Relaxed structures from a DFT study of one Bi atom on free-standing graphene with a divacancy whose 4 rim atoms are replaced by N and O in turn

They can include metastable forms and reference structures, such as a clean host or a free molecule. Learned potentials proposed many of the starting structures, and made any amorphous part.

A slab (BiC66N2O2, net moment 1 μB), relaxed in r2SCAN+rVV10:
71
Lattice="14.7285 0 0 -7.3642 12.7552 0 0 0 14" pbc="T T F"
O -0.566 1.851 6.122
C 0.64 2.549 6.13
C 0.625 3.939 6.106
C -0.603 4.644 6.122
C 1.852 4.635 6.116
C -0.616 6.046 6.146
C 1.838 6.046 6.12
C 4.294 6.018 6.122
C 6.75 5.999 6.143
C 3.068 6.738 6.123
C 5.523 6.71 6.121
C 7.978 6.71 6.147
C 0.612 6.756 6.144
C 5.51 8.12 6.121
C 7.964 8.111 6.126
C 6.736 8.817 6.111
C 6.721 10.206 6.136
O 7.928 10.904 6.127
C 3.059 2.508 6.238
C 12.936 2.513 6.225
C -1.818 3.905 6.186
C 3.067 3.916 6.153
C 5.525 3.892 6.211
C 7.992 3.88 6.247
C 4.302 4.606 6.154
C 6.758 4.589 6.197
C 9.221 4.585 6.232
C 11.67 4.604 6.221
C -3.067 6.026 6.205
C 9.213 6.001 6.192
C 10.429 6.73 6.206
C -1.851 6.755 6.193
C 3.059 8.149 6.159
C -4.309 8.151 6.224
C -1.859 8.17 6.236
C 0.604 8.166 6.202
C 4.294 8.84 6.159
C 1.837 8.863 6.217
C 9.18 8.85 6.19
C -5.575 10.242 6.23
C 4.303 10.248 6.244
C 6.74 0.353 6.346
C 11.759 1.733 6.34
C 1.822 1.808 6.269
C 4.28 1.79 6.317
C 6.757 1.767 6.322
C 9.246 1.758 6.338
C 5.518 2.477 6.287
C 7.998 2.466 6.306
C 10.492 2.451 6.32
C 10.462 3.873 6.261
C -3.101 8.883 6.266
C -0.63 8.876 6.253
C -3.131 10.305 6.325
C -0.637 10.289 6.311
C 1.843 10.279 6.293
C 5.539 10.948 6.274
C -4.398 11.023 6.344
C -1.884 10.997 6.343
C 0.604 10.988 6.326
C 3.081 10.966 6.322
C 0.622 12.403 6.347
C 9.237 0.346 6.354
C 11.746 0.294 6.416
C 4.241 0.366 6.371
C -1.876 12.41 6.354
C 3.12 12.389 6.373
C -4.385 12.462 6.416
N 1.787 0.44 6.485
N 5.574 12.316 6.487
Bi -0.002 0.003 7.894

A slab (BiC66N2O2), relaxed in r2SCAN+rVV10:
71
Lattice="14.7285 0 0 -7.3642 12.7552 0 0 0 14" pbc="T T F"
O -0.251 1.727 5.973
C 0.764 2.51 6.319
C 1.997 1.806 6.518
N 1.925 0.446 6.595
C 3.157 2.526 6.785
C 0.638 3.867 6.755
C 4.302 0.377 6.94
C 4.346 1.795 6.931
C 3.105 3.93 6.887
C 1.858 4.604 6.892
C -4.334 12.486 6.862
C 4.318 4.631 7.044
C 1.838 6.014 7.033
C 6.738 0.354 7.148
C 5.554 2.498 7.073
C 5.54 3.916 7.108
C -0.612 4.549 7.052
C -0.624 5.976 7.08
C 4.3 6.037 7.134
C 0.6 6.712 7.051
C 3.061 6.73 7.12
C -1.863 8.142 7.144
C 0.592 8.128 7.112
C -0.639 8.848 7.123
C -3.13 10.301 7.09
C -0.649 10.269 7.13
C -4.385 11.036 7.054
C -1.881 10.987 7.083
C -1.855 12.405 7.06
C 6.759 1.775 7.164
C 6.757 4.621 7.214
C -3.076 6.008 7.234
C 6.746 6.034 7.246
C -1.853 6.714 7.167
C 5.521 6.742 7.224
C 10.424 6.734 7.245
C 3.048 8.144 7.194
C -4.314 8.16 7.204
C 1.818 8.841 7.177
C -3.099 8.875 7.151
C 9.18 8.876 7.239
C -5.575 10.283 7.192
C 1.816 10.259 7.238
C 0.585 10.975 7.195
C 0.594 12.392 7.226
C 9.181 0.347 7.326
C 9.192 1.765 7.338
C 7.978 2.484 7.258
C 7.98 3.902 7.272
C 9.205 4.609 7.32
C 11.663 4.584 7.328
C 9.202 6.028 7.286
C 7.971 6.747 7.277
C 5.505 8.155 7.277
C 7.959 8.153 7.282
C 4.279 8.855 7.276
C 6.727 8.868 7.304
C 6.727 10.268 7.35
O 7.934 10.946 7.311
C 3.041 10.963 7.338
C 10.411 2.466 7.429
C -1.832 3.845 7.364
C 10.43 3.886 7.379
C 4.281 10.264 7.359
C 5.508 10.997 7.438
C 3.034 12.382 7.4
C 11.619 0.31 7.544
C 11.634 1.758 7.598
N 5.435 12.369 7.573
C 12.837 2.465 7.692
Bi -0.247 0.96 8.027

A slab (BiC66N2O2), relaxed in r2SCAN+rVV10:
71
Lattice="14.7285 0 0 -7.3642 12.7552 0 0 0 14" pbc="T T F"
O 0.374 2.377 5.715
Bi 14.031 0.695 6.51
C 0.952 2.692 6.862
N 1.911 0.492 7.336
C 1.989 1.845 7.4
C 12.841 2.367 7.541
C 0.7 3.947 7.463
C -0.595 4.572 7.513
C -1.825 3.803 7.55
C -0.629 5.985 7.749
C -4.374 12.489 7.671
C 11.671 4.548 7.762
C -3.081 5.981 7.791
C -1.864 6.707 7.79
C -4.416 11.028 7.779
C 4.255 0.372 7.919
C 11.652 1.716 7.94
C 3.117 2.523 7.888
C 10.438 3.857 7.94
C 1.859 4.623 7.919
C 10.415 6.707 7.884
C -4.331 8.139 7.873
C -1.881 8.135 7.871
C -3.12 8.865 7.855
C 9.161 8.853 7.935
C -5.602 10.263 7.876
C -3.156 10.294 7.856
C 4.302 1.783 8.033
C 10.425 2.436 8.049
C 3.087 3.925 8.036
C 9.21 4.582 8.047
C 9.196 6.001 8.003
C 0.586 6.712 7.951
C -0.66 8.842 7.976
C -0.676 10.262 8.036
O 7.908 10.929 7.961
C -1.909 10.98 7.958
C -1.893 12.396 8.029
C 1.823 6.022 8.078
C 7.964 6.722 8.103
C 0.57 8.124 8.051
C 7.947 8.129 8.066
C 6.712 10.248 8.123
C 6.707 0.339 8.154
C 9.17 0.329 8.225
C 11.633 0.277 8.161
C 9.193 1.745 8.184
C 6.737 1.758 8.207
C 5.524 2.479 8.195
C 7.971 2.463 8.206
C 5.524 3.895 8.246
C 7.979 3.88 8.175
C 4.298 4.614 8.225
C 6.751 4.598 8.234
C 6.74 6.014 8.218
C 3.045 6.723 8.238
C 1.796 8.831 8.194
C 6.717 8.848 8.158
C 1.792 10.247 8.226
C 0.56 10.963 8.159
C 5.491 10.981 8.21
C 0.57 12.379 8.193
N 5.447 12.35 8.178
C 4.283 6.024 8.277
C 5.512 6.724 8.274
C 3.029 8.134 8.26
C 5.494 8.138 8.257
C 4.264 8.839 8.285
C 4.264 10.247 8.274
C 3.025 10.947 8.277
C 3.026 12.364 8.251

A slab (BiC66N2O2), relaxed in r2SCAN+rVV10:
71
Lattice="14.7285 0 0 -7.3642 12.7552 0 0 0 14" pbc="T T F"
O -0.574 1.849 5.924
C 1.845 1.764 5.932
C 4.297 1.788 5.946
C 0.634 2.523 5.902
C 3.069 2.501 5.918
C 5.535 2.485 5.949
C 0.632 3.915 5.895
C 3.076 3.911 5.9
C 5.535 3.898 5.935
C -0.597 4.635 5.914
C 1.858 4.623 5.894
C 4.309 4.61 5.913
C -0.609 6.039 5.928
C 1.845 6.037 5.907
C 4.302 6.02 5.918
C 0.62 6.75 5.923
C 3.073 6.736 5.916
C 5.53 6.719 5.939
C 3.066 8.149 5.942
C 9.237 0.349 6.009
N 1.834 0.413 5.996
C 4.273 0.377 5.974
C 6.751 0.358 5.983
C 6.766 1.772 5.973
C 9.249 1.764 6.014
C 8.008 2.474 5.988
C 10.493 2.457 6.028
C 12.943 2.508 5.98
C -1.814 3.907 5.95
C 7.999 3.887 5.975
C 10.465 3.879 5.996
C 6.765 4.599 5.952
C 9.228 4.593 5.982
C 11.676 4.607 5.976
C -3.061 6.028 5.97
C 6.756 6.01 5.95
C 9.22 6.011 5.976
C 7.985 6.72 5.968
C 10.435 6.735 5.981
C -1.844 6.751 5.957
C 5.518 8.131 5.962
C 7.973 8.124 5.983
C -4.303 8.158 5.992
C -1.853 8.17 5.973
C 0.611 8.161 5.951
C 4.3 8.845 5.966
C 6.742 8.833 5.989
C -3.092 8.886 5.993
C -0.623 8.874 5.971
C 1.843 8.861 5.963
C 9.188 8.855 6.005
C 6.745 10.228 6.045
C -5.573 10.259 6.031
C -3.125 10.308 6.003
C -0.634 10.29 5.986
C 1.846 10.278 5.999
C 4.31 10.254 6.028
C -4.385 11.026 6.022
C -1.875 10.999 5.992
C 0.61 10.991 5.994
C 3.081 10.97 6.038
C -1.859 12.415 5.984
C 0.627 12.404 5.995
C 3.106 12.39 6.048
C -4.373 12.483 6.001
C 11.728 0.299 6.136
C 11.753 1.737 6.064
O 7.941 10.906 6.061
C 5.54 10.964 6.115
N 5.532 12.335 6.301
Bi 14.203 0.11 8.106
